Relaxed structures: WSe2 on WS2

In the stack, the two sheets are strained by up to about 3% to share a cell.

The stack (S26Se24W25), relaxed in r2SCAN+rVV10:
75
Lattice="11.4444 0 0 5.7222 9.9111 0 0 0 23.9536" pbc="T T F"
S 6.602 0.254 7.001
S 3.521 1.017 7.001
S 11.884 1.779 6.999
S 8.803 2.541 7.001
S 5.722 3.304 7
S 2.642 4.067 7.001
S 11.005 4.829 7
S 7.924 5.59 7.001
S 4.843 6.353 7
S 13.205 7.116 7
S 10.124 7.878 6.999
S 7.043 8.641 6.999
S 15.406 9.402 6.999
W 0 0 8.561
W 8.363 0.762 8.563
W 5.282 1.526 8.564
W 2.2 2.288 8.563
W 10.564 3.05 8.563
W 7.483 3.812 8.564
W 4.403 4.573 8.564
W 12.765 5.337 8.564
W 9.685 6.1 8.563
W 6.604 6.862 8.562
W 14.966 7.623 8.562
W 11.885 8.386 8.564
W 8.804 9.15 8.562
S 6.602 0.253 10.129
S 3.52 1.019 10.126
S 11.881 1.779 10.125
S 8.803 2.54 10.128
S 5.723 3.304 10.13
S 2.64 4.066 10.129
S 11.004 4.829 10.13
S 7.926 5.592 10.126
S 4.845 6.352 10.124
S 13.205 7.114 10.129
S 10.125 7.88 10.127
S 7.043 8.642 10.121
S 15.405 9.399 10.123
Se 4.126 0.168 13.618
Se 9.847 0.173 13.621
Se 1.267 1.822 13.62
Se 6.985 1.823 13.616
Se 4.125 3.473 13.616
Se 9.847 3.474 13.617
Se 6.983 5.124 13.618
Se 12.708 5.126 13.616
Se 4.122 6.779 13.62
Se 9.846 6.775 13.618
Se 6.985 8.428 13.623
Se 12.707 8.431 13.617
W 0.31 0.17 15.288
W 6.032 0.17 15.287
W 3.172 1.822 15.287
W 8.893 1.823 15.287
W 6.032 3.473 15.287
W 11.755 3.474 15.286
W 3.17 5.125 15.286
W 8.893 5.125 15.286
W 6.031 6.777 15.287
W 11.754 6.777 15.286
W 8.894 8.428 15.287
W 14.615 8.43 15.287
Se 4.125 0.17 16.954
Se 9.847 0.17 16.955
Se 1.264 1.822 16.955
Se 6.986 1.822 16.954
Se 4.125 3.474 16.954
Se 9.847 3.474 16.954
Se 6.986 5.126 16.954
Se 12.708 5.126 16.954
Se 4.125 6.778 16.955
Se 9.847 6.777 16.954
Se 6.986 8.429 16.955
Se 12.708 8.429 16.954
